Relaxed surfaces of RhIr3Ge4 (Pm)

Miller indices refer to the conventional cell with roughly a = 5.6 Å, b = 3.5 Å, c = 6.3 Å, beta = 90.0°. A slab's termination, or an adsorbate's site, needn't be the most stable one. Unless it was free, the lattice is the bulk crystal's, which may come from another functional.

A (011) slab (12 Ge, 9 Ir and 3 Rh atoms), relaxed in RPBE with the first 14 atoms held:
24
Lattice="5.6534 0 0 -0.0016 7.3213 0 0 0 22.6525" pbc="T T F"
Ge 5.32 0.641 6.153
Ge 0.357 4.286 6.156
Ir 1.485 2.206 6.892
Ir 4.219 5.862 6.86
Ir 4.298 2.7 7.061
Rh 1.376 6.358 7.086
Ge 3.149 0.595 7.935
Ge 2.556 4.291 7.944
Ge 5.33 6.049 9.049
Ge 0.31 2.393 9.052
Ir 1.429 0.324 9.948
Ir 4.22 3.972 9.94
Ir 4.253 0.775 10.202
Rh 1.395 4.444 10.206
Ge 2.541 2.371 11.114
Ge 3.122 6.012 11.105
Ge 0.32 0.516 12.212
Ge 5.362 4.146 12.202
Ir 4.179 2.057 13.057
Ir 1.476 5.728 13.086
Rh 1.372 2.581 13.278
Ir 4.315 6.227 13.26
Ge 2.504 0.471 13.992
Ge 3.204 4.135 13.977

A (011) slab with H added as an adsorbate (12 Ge, 1 H, 9 Ir and 3 Rh atoms), relaxed in RPBE with the first 14 atoms held:
25
Lattice="5.6534 0 0 -0.0016 7.3213 0 0 0 22.6525" pbc="T T F"
Ge 2.506 0.476 6.168
Ge 3.205 4.141 6.183
Rh 1.369 2.588 6.876
Ir 4.32 6.232 6.894
Ir 4.175 2.063 7.107
Ir 1.482 5.735 7.08
Ge 0.32 0.523 7.941
Ge 5.365 4.153 7.952
Ge 2.523 2.377 9.049
Ge 3.147 6.017 9.061
Rh 1.395 4.444 9.946
Ir 4.253 0.775 9.951
Ir 1.429 0.324 10.205
Ir 4.22 3.972 10.212
Ge 0.299 2.397 11.105
Ge 5.353 6.053 11.101
Ge 3.138 0.575 12.196
Ge 2.54 4.261 12.186
Rh 1.378 6.333 13.064
Ir 4.253 2.647 13.211
Ir 4.208 5.83 13.272
Ir 1.431 2.195 13.358
Ge 5.319 0.574 14.032
Ge 0.336 4.287 14.027
H 2.95 2.463 14.359

A (011) slab with H added as an adsorbate (12 Ge, 1 H, 9 Ir and 3 Rh atoms), relaxed in RPBE with the first 14 atoms held:
25
Lattice="5.6534 0 0 -0.0016 7.3213 0 0 0 22.6525" pbc="T T F"
Ge 5.32 0.641 6.153
Ge 0.357 4.286 6.156
Ir 1.485 2.206 6.892
Ir 4.219 5.862 6.86
Ir 4.298 2.7 7.061
Rh 1.376 6.358 7.086
Ge 3.149 0.595 7.935
Ge 2.556 4.291 7.944
Ge 5.33 6.049 9.049
Ge 0.31 2.393 9.052
Ir 1.429 0.324 9.948
Ir 4.22 3.972 9.94
Ir 4.253 0.775 10.202
Rh 1.395 4.444 10.206
Ge 2.526 2.37 11.09
Ge 3.122 6.009 11.095
Ge 0.33 0.524 12.191
Ge 5.369 4.166 12.186
Ir 1.473 5.748 13.081
Ir 4.265 2.094 13.189
Ir 4.319 6.25 13.243
Rh 1.428 2.588 13.331
Ge 2.522 0.477 13.994
Ge 3.208 4.186 13.98
H 5.442 2.218 14.37

A (011) slab with H added as an adsorbate (12 Ge, 1 H, 9 Ir and 3 Rh atoms), relaxed in RPBE with the first 14 atoms held:
25
Lattice="5.6534 0 0 -0.0016 7.3213 0 0 0 22.6525" pbc="T T F"
Ge 5.32 0.641 6.153
Ge 0.357 4.286 6.156
Ir 1.485 2.206 6.892
Ir 4.219 5.862 6.86
Ir 4.298 2.7 7.061
Rh 1.376 6.358 7.086
Ge 3.149 0.595 7.935
Ge 2.556 4.291 7.944
Ge 5.33 6.049 9.049
Ge 0.31 2.393 9.052
Ir 1.429 0.324 9.948
Ir 4.22 3.972 9.94
Ir 4.253 0.775 10.202
Rh 1.395 4.444 10.206
Ge 2.537 2.369 11.106
Ge 3.14 6.009 11.088
Ge 0.305 0.536 12.197
Ge 5.352 4.167 12.181
Ir 4.178 2.081 13.054
Ir 1.439 5.778 13.19
Rh 1.362 2.61 13.262
Ir 4.265 6.232 13.353
Ge 2.495 0.534 14.013
Ge 3.18 4.131 14.005
H 0.122 5.928 14.331

A (011) slab with S added as an adsorbate (12 Ge, 9 Ir, 3 Rh and 1 S atoms), relaxed in RPBE with the first 14 atoms held:
25
Lattice="5.6534 0 0 -0.0016 7.3213 0 0 0 22.6525" pbc="T T F"
Ge 2.506 0.476 6.168
Ge 3.205 4.141 6.183
Rh 1.369 2.588 6.876
Ir 4.32 6.232 6.894
Ir 4.175 2.063 7.107
Ir 1.482 5.735 7.08
Ge 0.32 0.523 7.941
Ge 5.365 4.153 7.952
Ge 2.523 2.377 9.049
Ge 3.147 6.017 9.061
Rh 1.395 4.444 9.946
Ir 4.253 0.775 9.951
Ir 1.429 0.324 10.205
Ir 4.22 3.972 10.212
Ge 5.354 6.052 11.094
Ge 0.341 2.393 11.158
Ge 3.117 0.556 12.175
Ge 2.5 4.294 12.162
Ir 4.241 2.741 12.991
Rh 1.37 6.312 13.06
Ir 4.219 5.826 13.26
Ir 1.445 2.063 13.586
Ge 0.361 4.262 14.023
Ge 5.159 0.602 14.163
S 3.276 2.011 15.055

A (011) slab with S added as an adsorbate (12 Ge, 9 Ir, 3 Rh and 1 S atoms), relaxed in RPBE with the first 14 atoms held:
25
Lattice="5.6534 0 0 -0.0016 7.3213 0 0 0 22.6525" pbc="T T F"
Ge 2.506 0.476 6.168
Ge 3.205 4.141 6.183
Rh 1.369 2.588 6.876
Ir 4.32 6.232 6.894
Ir 4.175 2.063 7.107
Ir 1.482 5.735 7.08
Ge 0.32 0.523 7.941
Ge 5.365 4.153 7.952
Ge 2.523 2.377 9.049
Ge 3.147 6.017 9.061
Rh 1.395 4.444 9.946
Ir 4.253 0.775 9.951
Ir 1.429 0.324 10.205
Ir 4.22 3.972 10.212
Ge 0.272 2.388 11.111
Ge 5.291 6.052 11.159
Ge 3.172 0.631 12.183
Ge 2.565 4.243 12.168
Rh 1.407 6.402 12.963
Ir 4.287 2.667 13.105
Ir 1.451 2.181 13.254
Ir 4.202 5.734 13.596
Ge 5.298 0.613 14.041
Ge 0.503 4.291 14.145
S 2.372 5.686 15.047

A (011) slab with S added as an adsorbate (12 Ge, 9 Ir, 3 Rh and 1 S atoms), relaxed in RPBE with the first 14 atoms held:
25
Lattice="5.6534 0 0 -0.0016 7.3213 0 0 0 22.6525" pbc="T T F"
Ge 5.32 0.641 6.153
Ge 0.357 4.286 6.156
Ir 1.485 2.206 6.892
Ir 4.219 5.862 6.86
Ir 4.298 2.7 7.061
Rh 1.376 6.358 7.086
Ge 3.149 0.595 7.935
Ge 2.556 4.291 7.944
Ge 5.33 6.049 9.049
Ge 0.31 2.393 9.052
Ir 1.429 0.324 9.948
Ir 4.22 3.972 9.94
Ir 4.253 0.775 10.202
Rh 1.395 4.444 10.206
Ge 2.548 2.377 11.105
Ge 3.186 6.015 11.141
Ge 0.296 0.551 12.176
Ge 5.329 4.13 12.162
Ir 1.442 5.676 12.971
Ir 4.175 2.097 13.062
Rh 1.381 2.608 13.263
Ir 4.295 6.357 13.583
Ge 3.211 4.157 14.011
Ge 2.357 0.5 14.132
S 0.466 6.402 15.039
